Relaxed point defects in HfTa5C6 (C2/m)

Each is one defect in a periodic cell, named by the atoms that it adds and removes. Nearby atoms may have rearranged, and its site needn't be the most stable one. Unless it was free, the lattice is the bulk crystal's, which may come from another functional.

Cr in place of one Hf atom (C36CrHf5Ta30, net moment 2.2 μB), relaxed in r2SCAN:
72
Lattice="3.6699 0 -10.3605 10.0776 -4.76 -5.1735 -20.1552 0 10.347" pbc="T T T"
C 1.847 -3.152 -9.051
C 4.57 -1.561 -9.078
C 1.871 0 -9.098
C 7.339 -3.157 -9.039
Ta 0.013 -3.171 -7.773
Ta 5.512 -3.202 -7.76
Ta 2.764 -1.566 -7.797
Ta -0.012 0 -7.757
C -1.84 -3.158 -6.498
C 3.662 -3.154 -6.501
C 0.916 -1.599 -6.502
C -1.805 0 -6.483
Ta -3.686 -3.196 -5.175
Ta 1.835 -3.162 -5.18
Ta 7.356 -3.196 -5.186
Ta -0.916 -1.598 -5.171
Ta 4.586 -1.598 -5.19
Hf -3.657 0 -5.191
Hf 1.835 0 -5.18
C -5.508 -3.199 -3.905
C 0.008 -3.154 -3.86
C 5.51 -3.158 -3.862
C -8.23 -1.608 -3.878
C -2.739 -1.603 -3.865
C 2.754 -1.599 -3.859
C -5.511 0 -3.895
C -0.016 0 -3.878
Ta -7.313 -3.194 -2.624
Ta -1.843 -3.202 -2.601
Ta 3.657 -3.171 -2.588
Ta -10.064 -1.589 -2.599
Ta -4.565 -1.558 -2.586
Ta 0.905 -1.566 -2.563
Ta -7.317 0 -2.585
Ta -1.812 0 -2.574
C -9.162 -3.161 -1.328
C -3.669 -3.157 -1.322
C 1.822 -3.152 -1.309
C -11.918 -1.602 -1.325
C -6.416 -1.607 -1.327
C -0.9 -1.561 -1.282
C -9.141 0 -1.309
C -3.646 0 -1.305
Ta -10.993 -3.162 0.003
Ta -5.492 -3.162 -0.016
Ta 0 -3.158 0
Ta -13.763 -1.564 -0.001
Ta -8.243 -1.598 -0.007
Ta -2.722 -1.564 -0.012
Hf -10.989 0 -0.016
Hf -5.497 0 0.003
Cr 0 0 0
C -7.324 -3.161 1.315
C -10.07 -1.607 1.314
C -4.567 -1.602 1.311
C -12.839 0 1.291
C -7.344 0 1.295
Ta -9.172 -3.194 2.61
Ta -11.92 -1.558 2.573
Ta -6.421 -1.589 2.586
Ta -14.673 0 2.56
Ta -9.168 0 2.572
C -10.977 -3.199 3.891
C -13.746 -1.603 3.852
C -8.255 -1.608 3.864
C -16.469 0 3.865
C -10.974 0 3.881
Ta -10.078 -1.602 5.174
Hf -12.828 0 5.177
C -14.681 0 6.47
Ta -16.474 0 7.743
C -18.356 0 9.084
